Relaxed structures from a DFT study of one added water molecule (whole or as two hydroxyls) in amorphous InGaZnO4 (cooled at 270 K/ps)

They can include metastable forms and reference structures, such as a clean host or a free molecule. Learned potentials proposed many of the starting structures, and made any amorphous part.

A periodic cell (Ga24H2In24O97Zn24), relaxed in r2SCAN:
171
Lattice="12.9558 0 0 0 12.9558 0 0 0 12.9558" pbc="T T T"
O 4.631 4.404 0.148
Ga 10.165 5.064 0.341
O 9.426 6.738 0.331
Zn 4.458 11.862 0.467
O 10.502 1.261 0.609
Zn 7.501 3.464 0.654
Zn 4.422 2.127 0.76
Ga 5.293 6.026 0.938
Ga 1.789 10.562 0.869
O 5.908 10.57 0.977
O 11.732 4.438 1.136
O 7.847 12.823 1.071
Zn 12.023 12.781 1.14
O 2.522 1.334 1.226
O 9.872 9.903 1.241
O 12.921 10.715 1.231
O 9.276 3.749 1.266
In 0.491 5.646 1.308
O 3.742 6.973 1.313
O 1.775 4.022 1.486
O 12.146 7.395 1.48
O 4.891 0.317 1.705
Ga 10.864 2.793 1.722
Zn 9.838 7.922 1.658
O 6.163 2.603 1.807
O 12.551 1.602 2.05
Zn 9.042 11.573 2.047
Ga 1.257 2.386 2.114
O 3.084 10.222 2.093
Ga 6.595 0.789 2.197
O 6.188 5.441 2.429
Zn 3.65 8.293 2.694
O 10.838 12.143 2.684
In 11.468 10.148 2.753
Ga 6.039 10.275 2.833
Zn 3.312 0.55 2.989
O 5.609 8.534 2.994
O 1.293 6.404 3.117
Ga 5.787 3.81 3.245
O 7.755 10.812 3.287
O 10.383 8.247 3.413
O 10.479 2.512 3.494
Zn 11.4 0.841 3.621
O 4.026 3.953 3.706
In 12.408 7.286 3.652
Zn 2.801 5.47 3.774
Zn 6.169 6.888 3.782
O 7.256 0.631 3.874
O 1.697 2.038 3.893
O 12.917 9.326 3.926
Ga 3.158 10.729 3.92
O 4.935 11.339 3.902
O 2.143 12.224 4.037
O 4.411 1.451 4.361
O 7.138 3.487 4.453
O 3.021 9.001 4.499
O 11.552 5.637 4.609
O 4.422 6.536 4.765
O 7.752 6.653 4.815
Ga 3.124 2.744 4.924
Zn 11.156 3.651 4.87
Ga 8.13 1.884 4.993
Ga 8.22 11.354 4.966
In 9.3 7.938 5.214
O 12.142 0.596 5.349
In 5.485 12.929 5.295
O 9.239 12.883 5.432
In 1.236 0.486 5.478
O 9.333 10.026 5.508
O 2.344 4.433 5.607
In 8.31 4.801 5.595
Ga 4.033 8.102 5.736
Zn 12.508 9.576 5.744
O 9.406 2.969 5.865
O 11.234 8.102 6.164
Zn 3.975 5.399 6.35
O 6.9 11.596 6.255
O 6.909 1.41 6.419
Ga 11.513 6.239 6.398
O 5.371 9.19 6.363
Ga 10.853 12.773 6.37
O 2.496 1.782 6.485
O 12.186 3.576 6.505
O 9.727 5.925 6.666
Ga 0.904 4.288 6.816
O 11.576 11.118 6.764
O 4.109 12.277 6.759
O 0.975 9.438 7.014
O 0.254 6.076 7.059
O 3.242 7.102 7.116
O 8.469 8.309 7.393
Ga 6.652 8.509 7.53
In 10.017 9.81 7.514
O 5.008 4.335 7.565
O 7.588 4.388 7.578
O 1.007 12.634 7.596
In 7.978 12.838 7.552
Zn 10.808 2.7 7.737
O 10.044 0.701 7.842
In 1.389 7.641 7.823
In 4.774 10.704 7.884
In 6.282 2.575 8
H 8.463 4.234 8.056
O 5.778 7.012 8.065
In 3.02 0.511 8.155
O 1.774 3.932 8.382
Zn 9.066 6.687 8.372
In 0.125 10.714 8.392
Ga 6.347 5.407 8.835
O 3.404 9.399 8.805
O 8.91 11.216 8.788
O 4.445 1.913 8.917
O 11.488 9.356 8.881
O 6.368 9.745 8.887
Ga 0.133 0.59 8.996
O 12.267 2.178 9.031
O 9.78 3.851 8.991
In 3.672 3.963 9.141
O 7.125 0.862 9.188
O 10.804 6.686 9.197
In 4.136 7.572 9.44
O 4.066 12.045 9.543
O 11.925 12.235 9.597
O 7.818 6.157 9.723
O 1.967 7.069 9.726
O 6.515 3.637 9.845
O 1.709 0.97 9.937
Ga 10.933 5.017 9.927
In 9.921 12.761 9.853
Zn 7.902 9.872 9.997
In 0.864 3.146 10.133
O 4.756 5.638 10.057
O 1.082 10.637 10.222
O 12.734 4.909 10.269
Ga 11.018 8.269 10.273
In 5.377 0.61 10.389
In 8.501 3.357 10.734
In 3.058 10.448 10.66
O 9.198 8.463 10.762
Ga 0.718 6.365 10.855
O 10.013 1.548 10.974
O 2.796 3.62 10.98
Zn 12.577 11.3 11.278
H 3.588 2.411 11.399
O 12.285 7.438 11.367
Zn 5.638 4.509 11.453
O 10.076 4.646 11.509
O 4.152 8.74 11.453
In 8.037 6.766 11.699
O 11.335 9.877 11.656
O 4.002 1.582 11.838
O 8.955 12.091 11.78
Zn 11.736 1.655 11.912
O 7.451 9.905 11.927
O 5.7 12.288 11.914
O 0.478 2.46 12.073
In 1.821 0.77 12.161
O 7.62 2.027 12.18
O 7.422 4.757 12.167
Zn 9.49 9.984 12.251
O 12.8 12.85 12.344
O 1.626 6.097 12.466
Ga 8.991 0.884 12.561
Zn 5.769 9.018 12.633
Ga 7.178 11.588 12.649
O 2.694 11.704 12.578
Zn 2.692 4.392 12.744
Zn 2.94 7.677 12.659
O 6.265 7.178 12.795
O 1.629 9.072 12.76
In 12.552 8.779 12.947

A periodic cell (Ga24H2In24O97Zn24), relaxed in HSE06:
171
Lattice="12.9558 0 0 0 12.9558 0 0 0 12.9558" pbc="T T T"
O 4.633 4.46 0.134
O 9.414 6.735 0.343
Ga 10.159 5.067 0.354
Zn 4.473 11.872 0.456
O 10.527 1.271 0.596
Zn 4.429 2.078 0.749
Zn 7.519 3.474 0.657
Ga 5.293 6.068 0.913
Ga 1.792 10.561 0.857
O 5.92 10.584 0.97
O 11.737 4.436 1.112
O 7.858 12.84 1.073
Zn 12.051 12.767 1.135
O 2.539 1.315 1.218
O 12.928 10.702 1.235
O 9.287 3.757 1.293
In 0.492 5.627 1.297
O 3.755 7.021 1.291
O 9.853 9.912 1.258
O 1.762 4.003 1.457
O 12.153 7.379 1.467
O 4.908 0.312 1.718
Ga 10.888 2.796 1.708
Zn 9.783 7.944 1.664
O 6.149 2.62 1.795
O 12.587 1.571 2.019
Ga 1.275 2.369 2.098
O 3.074 10.238 2.095
Zn 9.046 11.603 2.079
Ga 6.605 0.809 2.189
O 6.157 5.472 2.413
Zn 3.677 8.327 2.68
In 11.47 10.139 2.733
O 10.857 12.13 2.686
Ga 6.043 10.3 2.825
Zn 3.311 0.544 3.002
O 5.625 8.561 3.001
O 1.253 6.367 3.112
Ga 5.72 3.85 3.202
O 7.742 10.854 3.308
O 10.373 8.233 3.412
O 10.574 2.522 3.476
Zn 11.454 0.843 3.606
In 12.384 7.272 3.623
O 3.971 3.94 3.684
Zn 2.764 5.462 3.797
Zn 6.163 6.902 3.779
O 7.266 0.689 3.865
O 1.696 2.014 3.881
O 12.879 9.299 3.924
Ga 3.16 10.727 3.921
O 4.93 11.346 3.902
O 2.148 12.214 4.059
O 4.402 1.444 4.379
O 7.008 3.579 4.475
O 3.034 9.004 4.499
O 11.554 5.648 4.623
O 4.416 6.53 4.766
O 7.75 6.679 4.814
Ga 3.103 2.727 4.92
Zn 11.127 3.665 4.888
Ga 7.977 2.005 4.963
Ga 8.193 11.308 5.01
In 9.315 7.92 5.221
O 12.154 0.537 5.341
In 5.462 12.922 5.304
In 1.236 0.461 5.487
O 9.29 9.974 5.536
O 9.219 12.786 5.535
O 2.333 4.411 5.625
In 8.262 4.844 5.605
O 9.318 3.021 5.749
Ga 4.036 8.097 5.733
Zn 12.498 9.553 5.748
O 11.221 8.095 6.184
Zn 3.97 5.391 6.349
O 6.863 11.618 6.269
O 6.87 1.436 6.413
Ga 11.505 6.242 6.401
O 5.377 9.169 6.371
Ga 10.864 12.749 6.38
O 2.481 1.759 6.482
O 12.172 3.547 6.527
O 9.719 5.926 6.664
Ga 0.889 4.267 6.832
O 11.571 11.091 6.775
O 4.1 12.263 6.766
O 0.947 9.394 7.037
O 0.235 6.051 7.077
O 3.238 7.097 7.105
O 8.466 8.302 7.43
Ga 6.654 8.504 7.546
In 10.001 9.806 7.523
In 8.005 12.879 7.505
O 5.007 4.336 7.579
O 7.584 4.389 7.586
O 1.013 12.611 7.606
O 10.092 0.733 7.841
Zn 10.88 2.682 7.831
In 1.389 7.603 7.811
In 4.79 10.697 7.873
In 6.272 2.577 8.013
In 3.025 0.498 8.149
H 8.454 4.236 8.05
O 5.777 7.018 8.095
O 1.778 3.922 8.389
Zn 9.071 6.68 8.386
In 0.11 10.689 8.391
Ga 6.342 5.407 8.848
O 3.433 9.395 8.797
O 8.918 11.252 8.766
O 4.439 1.907 8.909
O 11.454 9.369 8.902
O 6.379 9.763 8.873
Ga 0.171 0.553 9.026
O 9.799 3.851 9.013
O 7.104 0.855 9.145
O 12.321 2.145 9.085
In 3.674 3.954 9.139
O 10.799 6.683 9.224
In 4.129 7.568 9.438
O 4.079 12.032 9.535
O 11.931 12.221 9.6
O 7.818 6.145 9.737
O 1.964 7.065 9.714
O 6.523 3.637 9.846
In 9.937 12.766 9.832
O 1.747 0.941 9.942
Ga 10.944 5.021 9.954
O 4.745 5.635 10.048
Zn 7.907 9.906 9.989
In 0.889 3.143 10.149
O 1.092 10.634 10.199
O 12.744 4.897 10.281
Ga 11.007 8.27 10.287
In 5.371 0.592 10.358
In 3.06 10.445 10.629
In 8.503 3.386 10.739
Ga 0.72 6.363 10.849
O 9.192 8.471 10.782
O 10.038 1.532 10.956
O 2.813 3.616 10.973
Zn 12.585 11.274 11.27
H 3.598 2.406 11.394
O 12.296 7.443 11.354
O 4.147 8.755 11.435
Zn 5.644 4.526 11.45
O 10.073 4.654 11.524
In 8.046 6.767 11.7
O 11.344 9.861 11.686
O 4.013 1.582 11.824
O 8.969 12.104 11.779
Zn 11.764 1.622 11.903
O 7.452 9.948 11.912
O 5.723 12.341 11.922
O 0.509 2.428 12.061
In 1.837 0.751 12.155
O 7.674 2.053 12.181
O 7.426 4.768 12.169
Zn 9.494 9.999 12.26
O 12.829 12.824 12.336
Ga 9.027 0.895 12.54
O 1.62 6.1 12.462
Zn 2.931 7.691 12.643
Zn 5.781 9.043 12.6
Ga 7.192 11.621 12.647
O 2.708 11.694 12.568
Zn 2.707 4.405 12.736
O 6.285 7.205 12.778
O 1.617 9.077 12.755
In 12.56 8.754 12.949

A periodic cell (Ga24H2In24O97Zn24), relaxed in r2SCAN:
171
Lattice="12.9558 0 0 0 12.9558 0 0 0 12.9558" pbc="T T T"
O 4.546 4.423 0.163
Ga 10.137 5.072 0.406
O 9.459 6.761 0.36
Zn 4.606 11.941 0.38
O 10.579 1.428 0.611
Zn 4.465 2.171 0.687
Zn 7.553 3.463 0.752
Ga 1.968 10.805 0.868
Ga 5.234 6.008 0.99
O 6.024 10.619 0.982
O 7.904 12.827 1.115
Zn 12.355 0.124 1.267
O 2.565 1.498 1.258
O 11.693 4.578 1.284
In 0.424 5.786 1.45
O 3.676 6.975 1.37
O 9.767 9.749 1.397
O 9.284 3.835 1.493
O 1.788 4.225 1.511
O 12.204 7.76 1.525
O 0.485 11.439 1.639
O 4.919 0.327 1.71
O 6.171 2.607 1.83
Zn 9.97 7.869 1.78
Ga 10.942 2.81 1.857
O 12.622 1.901 2.03
O 3.283 10.318 2.04
In 11.79 10.253 1.99
Zn 9.071 11.507 2.083
Ga 6.622 0.789 2.206
Ga 1.341 2.569 2.163
O 10.874 12.144 2.411
O 6.172 5.42 2.46
Zn 3.742 8.397 2.651
Ga 6.111 10.298 2.839
O 5.679 8.547 2.928
Zn 3.36 0.672 2.979
H 9.371 4.416 3.053
Ga 5.73 3.776 3.273
O 7.816 10.774 3.345
O 1.011 6.316 3.394
O 10.265 7.206 3.521
O 10.384 2.315 3.559
O 3.973 3.988 3.69
H 9.931 5.815 3.682
Zn 10.9 0.506 3.774
Zn 6.17 6.902 3.788
In 12.361 7.524 3.845
O 12.419 9.58 3.845
O 7.243 0.621 3.91
O 1.712 2.127 3.922
O 9.668 4.835 3.914
Zn 2.766 5.553 3.858
Ga 3.237 10.826 3.865
O 5.034 11.341 3.948
O 2.275 12.33 4.075
O 4.481 1.53 4.379
O 3.018 9.092 4.418
O 7.084 3.435 4.489
O 4.377 6.592 4.7
Ga 8.05 1.87 5.049
Ga 3.145 2.783 4.964
Zn 10.963 3.426 5.014
Ga 8.346 11.265 5.004
O 7.511 6.759 5.104
O 9.447 12.783 5.172
In 5.524 12.941 5.297
In 1.165 0.538 5.408
O 12.059 0.699 5.399
In 9.318 7.761 5.354
O 2.389 4.516 5.621
In 8.154 4.808 5.638
O 9.39 9.849 5.558
Ga 4.026 8.183 5.658
Zn 12.331 9.717 5.727
O 11.554 7.78 5.869
O 9.34 2.834 6.056
O 12.147 4.404 6.162
O 7.045 11.586 6.274
O 2.498 1.741 6.437
Zn 4.014 5.518 6.395
O 5.369 9.219 6.382
Ga 10.819 12.786 6.432
O 6.882 1.39 6.503
O 9.765 5.922 6.48
Ga 0.972 4.57 6.811
O 4.251 12.319 6.84
Ga 11.572 6.169 6.911
O 11.435 11.124 6.881
O 3.177 7.201 6.96
O 0.852 9.542 6.972
O 0.392 6.252 7.443
O 8.466 8.196 7.519
Ga 6.633 8.45 7.528
O 7.425 4.617 7.578
In 9.793 9.879 7.628
O 0.975 12.597 7.551
O 4.844 4.376 7.655
In 7.754 12.79 7.775
O 9.831 0.541 7.877
Zn 10.318 2.516 7.853
In 6.255 2.713 8.008
In 1.566 7.92 7.956
In 4.742 10.681 7.95
In 3.011 0.558 8.119
Zn 8.829 6.168 8.238
O 5.65 7.056 8.159
O 1.739 3.793 8.273
In 0.036 10.723 8.438
O 12.147 2.168 8.631
O 11.366 9.312 8.834
O 3.343 9.387 8.846
Ga 0.06 0.604 8.864
O 4.373 2.005 8.935
Ga 6.272 5.436 8.886
O 10.737 6.434 8.857
O 6.357 9.699 8.912
O 8.794 11.19 8.966
O 9.692 3.806 9.107
O 7.024 0.968 9.298
In 3.559 4.002 9.267
O 3.987 12.081 9.568
In 4.224 7.628 9.657
O 11.936 12.244 9.663
O 1.613 1.071 9.821
O 7.727 6.271 9.817
O 2.11 7.152 9.814
O 6.496 3.651 9.91
Ga 10.952 7.952 9.946
In 0.711 3.105 9.958
Ga 10.88 4.908 9.967
In 9.922 12.698 9.96
Zn 7.858 9.756 10.091
O 12.649 4.864 10.179
O 4.763 5.621 10.166
O 0.991 10.498 10.267
In 5.24 0.722 10.474
In 3.004 10.5 10.701
In 8.437 3.317 10.781
Ga 0.972 6.067 10.756
O 9.397 8.439 10.833
O 2.253 4.471 10.877
O 12.369 7.367 10.924
O 10.066 1.526 10.985
Zn 12.684 11.375 11.431
Zn 5.633 4.462 11.521
O 4.205 8.819 11.52
O 10.038 4.663 11.574
O 3.956 1.734 11.824
In 8.019 6.732 11.797
O 5.852 12.265 11.83
O 9.076 12.067 11.89
Zn 11.795 1.706 11.976
O 0.521 2.598 11.973
O 7.583 9.82 12.002
In 1.952 0.963 12.107
O 12.947 0.054 12.34
O 7.71 2.033 12.298
O 7.411 4.731 12.261
Zn 9.688 9.768 12.35
O 11.654 10.106 12.49
O 2.834 11.836 12.486
Ga 9.082 0.881 12.649
O 1.337 6.494 12.592
In 12.869 8.402 12.575
Ga 7.307 11.567 12.638
Zn 2.612 4.368 12.739
Zn 2.968 7.796 12.732
Zn 5.845 9.033 12.742
O 1.735 9.297 12.804
O 6.217 7.164 12.851

A periodic cell (Ga24H2In24O97Zn24), relaxed in HSE06:
171
Lattice="12.9558 0 0 0 12.9558 0 0 0 12.9558" pbc="T T T"
O 4.543 4.446 0.158
Ga 10.136 5.071 0.404
O 9.447 6.753 0.366
Zn 4.612 11.957 0.377
O 10.588 1.436 0.596
Zn 4.469 2.15 0.684
Zn 7.572 3.46 0.753
Ga 1.969 10.79 0.867
Ga 5.235 6.027 0.977
O 6.024 10.627 0.981
O 7.904 12.84 1.113
O 2.579 1.494 1.249
Zn 12.376 0.117 1.267
O 11.699 4.575 1.255
In 0.419 5.772 1.444
O 3.692 7.001 1.362
O 9.791 9.757 1.407
O 9.299 3.839 1.499
O 1.784 4.224 1.504
O 12.197 7.728 1.52
O 0.484 11.417 1.637
O 4.933 0.335 1.718
O 6.177 2.617 1.834
Ga 10.97 2.811 1.837
Zn 9.967 7.87 1.777
O 12.65 1.905 1.979
O 3.275 10.318 2.049
In 11.787 10.271 2.017
Zn 9.08 11.526 2.082
Ga 6.632 0.801 2.213
Ga 1.36 2.565 2.15
O 10.885 12.157 2.406
O 6.152 5.439 2.454
Zn 3.761 8.411 2.657
Ga 6.117 10.313 2.835
O 5.692 8.567 2.946
Zn 3.36 0.668 2.987
H 9.375 4.413 3.048
Ga 5.716 3.802 3.257
O 7.819 10.796 3.343
O 0.985 6.303 3.386
O 10.453 2.334 3.542
O 10.258 7.203 3.522
O 3.968 3.979 3.703
H 9.912 5.809 3.682
Zn 10.888 0.513 3.789
Zn 6.169 6.911 3.792
In 12.344 7.512 3.824
O 12.41 9.557 3.843
O 7.248 0.661 3.92
O 1.72 2.108 3.907
O 9.647 4.84 3.91
Zn 2.748 5.541 3.864
Ga 3.243 10.823 3.868
O 5.036 11.347 3.948
O 2.276 12.318 4.085
O 4.474 1.511 4.399
O 3.031 9.098 4.434
O 7.043 3.487 4.507
O 4.368 6.595 4.703
Ga 3.137 2.766 4.96
Zn 10.939 3.452 5.009
Ga 8.356 11.25 5.007
Ga 7.971 1.931 5.069
O 7.523 6.764 5.096
O 9.491 12.721 5.154
In 5.521 12.933 5.304
In 1.17 0.522 5.405
O 12.078 0.654 5.406
In 9.323 7.752 5.351
O 2.374 4.501 5.621
O 9.362 9.82 5.586
In 8.141 4.831 5.658
Ga 4.031 8.18 5.667
Zn 12.346 9.685 5.734
O 11.559 7.758 5.85
O 9.311 2.842 6.039
O 12.136 4.407 6.172
O 7.061 11.621 6.261
O 2.483 1.726 6.431
Zn 3.996 5.505 6.384
O 5.363 9.215 6.404
Ga 10.831 12.746 6.426
O 6.854 1.41 6.519
O 9.759 5.934 6.486
Ga 0.959 4.563 6.808
Ga 11.569 6.166 6.908
O 11.438 11.089 6.888
O 4.265 12.32 6.856
O 3.192 7.198 6.972
O 0.849 9.514 6.999
O 0.388 6.246 7.436
O 8.456 8.199 7.547
O 7.411 4.63 7.583
Ga 6.63 8.477 7.559
In 9.795 9.865 7.64
O 0.984 12.576 7.552
O 4.839 4.388 7.666
In 7.759 12.803 7.769
O 9.834 0.528 7.857
Zn 10.318 2.498 7.863
In 1.569 7.891 7.948
In 6.231 2.719 8.025
In 4.728 10.68 7.957
In 3.01 0.559 8.11
Zn 8.822 6.202 8.247
O 5.667 7.094 8.23
O 1.733 3.797 8.267
In 0.036 10.707 8.442
O 12.161 2.15 8.624
O 11.359 9.302 8.844
Ga 0.077 0.59 8.856
O 4.354 2.013 8.935
Ga 6.268 5.442 8.896
O 10.736 6.431 8.866
O 3.36 9.383 8.86
O 6.379 9.769 8.893
O 8.816 11.204 8.953
O 9.698 3.784 9.123
O 6.979 0.952 9.272
In 3.546 4.006 9.258
O 3.975 12.079 9.566
In 4.198 7.618 9.675
O 11.947 12.236 9.652
O 1.622 1.071 9.802
O 7.738 6.231 9.843
O 2.093 7.148 9.809
In 0.709 3.101 9.94
O 6.493 3.65 9.91
In 9.944 12.69 9.946
Ga 10.877 4.905 9.967
Ga 10.947 7.948 9.961
Zn 7.86 9.799 10.097
O 12.644 4.853 10.181
O 4.747 5.613 10.161
O 1.005 10.502 10.257
In 5.22 0.705 10.455
In 3.005 10.503 10.691
In 8.425 3.362 10.782
Ga 0.962 6.06 10.759
O 9.393 8.438 10.843
O 2.247 4.47 10.862
O 12.358 7.359 10.943
O 10.096 1.499 10.967
Zn 12.695 11.361 11.429
Zn 5.632 4.477 11.52
O 4.189 8.823 11.518
O 10.027 4.68 11.571
O 3.958 1.704 11.821
In 8.021 6.728 11.806
O 5.856 12.289 11.832
O 0.539 2.575 11.936
O 9.071 12.08 11.879
Zn 11.817 1.679 11.973
O 7.585 9.851 12.002
In 1.96 0.961 12.094
O 0.025 0.037 12.34
O 7.754 2.057 12.283
O 7.404 4.738 12.271
Zn 9.689 9.777 12.354
O 11.654 10.095 12.477
O 2.839 11.813 12.486
Ga 9.109 0.892 12.615
O 1.335 6.474 12.593
In 12.846 8.393 12.591
Ga 7.307 11.594 12.638
Zn 2.614 4.393 12.73
Zn 2.947 7.801 12.735
Zn 5.849 9.047 12.726
O 6.227 7.177 12.841
O 1.701 9.282 12.824
